Relaxed structures: I41/amd BaCu2O2(001) on P-4m2 InGaP2(100) [zincblende (110)]

2 cells of BaCu2O2(001) on 3 of InGaP2(100), with [100] along [001]; the film is strained by +5.0% and +0.3% in the plane and −1.8% along its normal. The learned potential PET-MAD placed the film on the substrate, for up to three pairs of terminations. DFT then relaxed up to 6 Å on each side of the interface, with the rest of the substrate held and the rest of the film rigid, and the same atoms of each slab alone.

The interface (16 Ba, 32 Cu, 18 Ga, 18 In, 32 O and 36 P atoms), relaxed in r2SCAN+rVV10:
152
Lattice="0 5.7092 0 -11.954 0 0 0 0 56" pbc="T T F"
P -9.967 3.951 7.074
P -5.983 3.951 7.074
P -1.998 3.951 7.074
In -7.976 5.305 7.641
In -3.991 5.305 7.641
In -0.006 5.305 7.641
P -7.969 1.534 9.214
P -3.984 1.534 9.214
P 0.001 1.534 9.214
Ga -9.96 2.845 9.185
Ga -5.975 2.845 9.185
Ga -1.99 2.845 9.185
P -9.962 4.134 11.214
P -5.978 4.134 11.214
P -1.993 4.134 11.214
In -7.968 5.697 11.246
In -3.984 5.697 11.246
In 0.001 5.697 11.246
P -7.969 1.548 13.215
P -3.985 1.548 13.215
P 0 1.548 13.215
Ga -9.962 2.855 13.215
Ga -5.977 2.855 13.215
Ga -1.992 2.855 13.215
In -7.969 0 15.207
In -3.985 0 15.207
In 0 0 15.207
P -9.962 4.161 15.207
P -5.977 4.161 15.207
P -1.992 4.161 15.207
P -7.969 1.548 17.2
P -3.985 1.548 17.2
P 0 1.548 17.2
Ga -9.962 2.855 17.2
Ga -5.977 2.855 17.2
Ga -1.992 2.855 17.2
In -7.969 0 19.192
In -3.985 0 19.192
In 0 0 19.192
P -9.962 4.161 19.192
P -5.977 4.161 19.192
P -1.992 4.161 19.192
P -7.969 1.548 21.184
P -3.985 1.548 21.184
P 0 1.548 21.184
Ga -9.962 2.855 21.184
Ga -5.977 2.855 21.184
Ga -1.992 2.855 21.184
In -7.969 0 23.177
In -3.985 0 23.177
In 0 0 23.177
P -9.962 4.161 23.177
P -5.977 4.161 23.177
P -1.992 4.161 23.177
P -3.983 1.55 25.148
Ga -5.986 2.826 25.109
Ga -1.973 2.835 25.14
P -11.939 1.516 25.237
P -7.985 1.547 25.182
Ga -9.969 2.88 25.206
In -4.05 0.013 27.149
P -6.006 4.139 27.066
P -2.03 4.195 27.105
In -7.95 0.035 27.211
P -9.93 4.162 27.253
In -11.953 5.679 27.295
Ga -2.077 2.524 28.715
Ga -5.995 2.554 28.777
Ga -9.872 2.696 29.165
P -4.052 1.407 29.254
P -0.015 1.554 29.296
P -7.923 1.322 29.423
Cu -7.49 3.28 30.588
O -9.53 3.304 30.896
Cu -1.325 1.987 31.012
Ba -3.512 4.805 31.53
Ba -10.223 5.521 31.514
O -6.401 4.528 31.65
O -2.87 2.375 31.88
O -0.886 5.032 31.918
Cu -6.692 0.242 32.8
Cu -6.557 3.201 32.871
Cu -0.631 3.603 33.005
Cu -0.716 0.678 33.12
O -6.754 1.725 33.897
Ba -3.846 1.972 34.034
O -0.212 2.161 34.027
Ba -9.564 2.418 33.977
O -9.654 5.201 34.123
O -3.7 4.869 34.167
Cu -5.194 4.921 35.227
Cu -2.176 4.96 35.193
Cu -11.17 5.112 35.19
Cu -8.167 5.105 35.206
O -6.68 5.025 36.295
O -0.703 5.025 36.295
Ba -6.677 2.175 36.449
Ba -0.7 2.175 36.449
O -9.669 2.17 36.55
O -3.692 2.17 36.55
Cu -9.665 0.741 37.68
Cu -3.688 0.741 37.68
Cu -9.665 3.595 37.688
Cu -3.688 3.595 37.688
O -9.665 5.026 38.818
O -3.688 5.026 38.818
Ba -6.678 5.031 38.92
Ba -0.701 5.031 38.92
O -6.68 2.182 39.072
O -0.703 2.182 39.072
Cu -11.165 2.178 40.147
Cu -8.175 2.176 40.144
Cu -5.188 2.178 40.147
Cu -2.198 2.176 40.144
O -9.669 2.171 41.216
O -3.692 2.171 41.216
Ba -9.666 5.029 41.37
Ba -3.689 5.029 41.37
O -6.681 5.025 41.47
O -0.704 5.025 41.47
Cu -6.677 0.74 42.609
Cu -0.7 0.74 42.609
Cu -6.676 3.595 42.601
Cu -0.699 3.595 42.601
O -6.676 2.171 43.739
O -0.699 2.171 43.739
Ba -9.667 2.177 43.841
Ba -3.69 2.177 43.841
O -9.668 5.036 43.993
O -3.691 5.036 43.993
Cu -11.151 5.046 45.102
Cu -8.187 5.046 45.114
Cu -5.174 5.046 45.102
Cu -2.21 5.046 45.114
O -6.671 5.043 46.186
O -0.695 5.043 46.186
O -9.528 2.205 46.314
Ba -6.693 2.204 46.312
O -3.551 2.205 46.314
Ba -0.716 2.204 46.312
Cu -9.566 0.715 47.372
Cu -3.589 0.715 47.372
Cu -9.563 3.686 47.374
Cu -3.586 3.686 47.374
O -9.45 5.048 48.538
O -3.473 5.048 48.538
Cu -10.788 2.244 48.807
Cu -4.811 2.244 48.807
O -6.57 1.874 48.9
O -0.593 1.874 48.9
Ba -6.776 5.095 48.933
Ba -0.799 5.095 48.933

The strained slab of I41/amd BaCu2O2(001) alone (16 Ba, 32 Cu and 32 O atoms), relaxed in r2SCAN+rVV10:
80
Lattice="0 5.7092 0 -11.954 0 0 0 0 30.72" pbc="T T F"
O -3.549 1.851 6.612
O -9.524 3.042 6.59
Cu -7.87 3.75 6.559
Ba -3.679 4.946 6.604
Ba -10.339 5.368 6.627
Cu -1.817 2.178 6.796
O -6.308 4.683 6.969
O -0.953 5.006 7.118
Cu -6.596 0.374 8.126
Cu -0.674 3.625 8.247
Cu -0.745 0.662 8.331
Cu -6.406 3.438 8.358
Ba -9.517 2.348 9.131
O -6.604 1.838 9.213
Ba -3.809 2.025 9.229
O -0.277 2.167 9.232
O -3.687 4.904 9.34
O -9.688 5.184 9.313
Cu -5.22 4.926 10.394
Cu -2.186 4.973 10.406
Cu -11.185 5.096 10.399
Cu -8.184 5.086 10.407
O -6.692 5.023 11.52
O -0.715 5.023 11.52
Ba -6.689 2.172 11.674
Ba -0.712 2.172 11.674
O -9.681 2.167 11.774
O -3.704 2.167 11.774
Cu -9.676 0.738 12.905
Cu -3.699 0.738 12.905
Cu -9.677 3.592 12.913
Cu -3.7 3.592 12.913
O -9.676 5.023 14.043
O -3.699 5.023 14.043
Ba -6.69 5.028 14.145
Ba -0.713 5.028 14.145
O -6.691 2.179 14.297
O -0.714 2.179 14.297
Cu -11.176 2.175 15.371
Cu -8.187 2.174 15.369
Cu -5.199 2.175 15.371
Cu -2.21 2.174 15.369
O -9.68 2.168 16.441
O -3.703 2.168 16.441
Ba -9.677 5.027 16.595
Ba -3.7 5.027 16.595
O -6.692 5.022 16.695
O -0.715 5.022 16.695
Cu -6.688 0.737 17.834
Cu -0.711 0.737 17.834
Cu -6.687 3.593 17.826
Cu -0.71 3.593 17.826
O -6.688 2.168 18.964
O -0.711 2.168 18.964
Ba -9.678 2.174 19.066
Ba -3.701 2.174 19.066
O -9.68 5.034 19.218
O -3.703 5.034 19.218
Cu -11.163 5.043 20.327
Cu -8.198 5.043 20.338
Cu -5.186 5.043 20.327
Cu -2.221 5.043 20.338
O -6.683 5.04 21.411
O -0.706 5.04 21.411
O -9.539 2.202 21.539
Ba -6.705 2.201 21.537
O -3.562 2.202 21.539
Ba -0.728 2.201 21.537
Cu -9.577 0.712 22.597
Cu -3.6 0.712 22.597
Cu -9.575 3.683 22.599
Cu -3.598 3.683 22.599
O -9.461 5.045 23.763
O -3.484 5.045 23.763
Cu -10.8 2.241 24.032
Cu -4.823 2.241 24.032
O -6.582 1.872 24.125
O -0.605 1.872 24.125
Ba -6.787 5.092 24.158
Ba -0.81 5.092 24.158

The interface (16 Ba, 32 Cu, 18 Ga, 18 In, 32 O and 36 P atoms), relaxed in r2SCAN+rVV10:
152
Lattice="0 5.7092 0 -11.954 0 0 0 0 56" pbc="T T F"
P -7.974 1.449 6.988
P -3.989 1.449 6.988
P -0.005 1.449 6.988
Ga -9.965 2.497 7.682
Ga -5.981 2.497 7.682
Ga -1.996 2.497 7.682
In -11.952 0.016 9.125
In -7.968 0.016 9.125
In -3.983 0.016 9.125
P -9.962 4.179 9.3
P -5.977 4.179 9.3
P -1.992 4.179 9.3
P -11.952 1.523 11.209
P -7.968 1.523 11.209
P -3.983 1.523 11.209
Ga -9.959 2.837 11.273
Ga -5.975 2.837 11.273
Ga -1.99 2.837 11.273
In -7.969 0 13.232
In -3.985 0 13.232
In 0 0 13.232
P -9.962 4.161 13.232
P -5.977 4.161 13.232
P -1.992 4.161 13.232
P -7.969 1.548 15.224
P -3.985 1.548 15.224
P 0 1.548 15.224
Ga -9.962 2.855 15.224
Ga -5.977 2.855 15.224
Ga -1.992 2.855 15.224
In -7.969 0 17.216
In -3.985 0 17.216
In 0 0 17.216
P -9.962 4.161 17.216
P -5.977 4.161 17.216
P -1.992 4.161 17.216
P -7.969 1.548 19.209
P -3.985 1.548 19.209
P 0 1.548 19.209
Ga -9.962 2.855 19.209
Ga -5.977 2.855 19.209
Ga -1.992 2.855 19.209
In -7.969 0 21.201
In -3.985 0 21.201
In 0 0 21.201
P -9.962 4.161 21.201
P -5.977 4.161 21.201
P -1.992 4.161 21.201
P -7.969 1.548 23.193
P -3.985 1.548 23.193
P 0 1.548 23.193
Ga -9.962 2.855 23.193
Ga -5.977 2.855 23.193
Ga -1.992 2.855 23.193
P -5.966 4.177 25.115
In -3.954 0.008 25.198
P -1.975 4.144 25.224
P -9.996 4.163 25.168
In -7.987 5.673 25.156
In -0.018 0.051 25.262
Ga -9.924 2.852 27.139
Ga -6.037 2.865 27.062
P -7.983 1.51 27.153
P -4.006 1.597 27.203
P -11.941 1.571 27.339
Ga -1.999 2.882 27.276
In -4.084 5.429 28.836
In -7.997 5.498 28.973
P -6.056 3.994 29.065
P -9.955 3.912 29.241
In -11.892 5.505 29.188
P -1.986 4.092 29.316
Cu -3.14 4.803 31.118
Cu -9.576 5.224 31.096
O -11.441 0.086 31.293
Ba -5.273 2.191 31.57
Ba -11.915 2.543 31.564
O -4.792 5.372 31.701
O -7.971 2.212 31.79
O -2.58 2.183 31.963
Cu -8.376 0.803 32.786
Cu -8.428 3.64 32.783
Cu -2.444 0.758 33.047
Cu -2.473 3.537 33.159
O -8.585 5.082 33.898
Ba -5.58 5.089 34.03
Ba -11.409 5.31 34.022
O -2.164 5.035 34.106
O -5.491 2.259 34.241
O -11.449 2.417 34.197
Cu -6.968 2.292 35.321
Cu -3.978 2.296 35.274
Cu -9.972 2.376 35.286
Cu -1.002 2.368 35.272
O -8.476 2.335 36.358
O -2.499 2.335 36.358
Ba -8.473 5.194 36.512
Ba -2.497 5.194 36.512
O -11.465 5.189 36.613
O -5.488 5.189 36.613
Cu -11.461 3.76 37.744
Cu -5.484 3.76 37.744
Cu -11.461 0.905 37.751
Cu -5.484 0.905 37.751
O -11.461 2.336 38.882
O -5.484 2.336 38.882
Ba -8.474 2.341 38.983
Ba -2.497 2.341 38.983
O -8.476 5.201 39.136
O -2.499 5.201 39.136
Cu -9.972 5.195 40.207
Cu -6.984 5.197 40.21
Cu -3.995 5.195 40.207
Cu -1.007 5.197 40.21
O -11.465 5.19 41.279
O -5.488 5.19 41.279
Ba -11.462 2.339 41.433
Ba -5.485 2.339 41.433
O -8.477 2.335 41.534
O -2.5 2.335 41.534
Cu -8.472 0.905 42.665
Cu -2.495 0.905 42.665
Cu -8.473 3.759 42.672
Cu -2.496 3.759 42.672
O -8.473 5.19 43.803
O -2.495 5.19 43.803
Ba -11.463 5.196 43.904
Ba -5.486 5.196 43.904
O -11.464 2.346 44.057
O -5.487 2.346 44.057
Cu -9.983 2.356 45.177
Cu -6.97 2.356 45.166
Cu -4.006 2.356 45.177
Cu -0.993 2.356 45.166
O -8.468 2.353 46.25
O -2.491 2.353 46.25
O -11.324 5.224 46.378
Ba -8.489 5.223 46.376
O -5.347 5.224 46.378
Ba -2.512 5.223 46.376
Cu -11.359 0.996 47.438
Cu -5.382 0.996 47.438
Cu -11.362 3.734 47.435
Cu -5.385 3.734 47.435
O -11.246 2.358 48.601
O -5.269 2.358 48.601
Cu -6.607 5.263 48.871
Cu -0.631 5.263 48.871
Ba -8.572 2.405 48.996
Ba -2.595 2.405 48.996
O -8.366 4.894 48.963
O -2.389 4.894 48.963
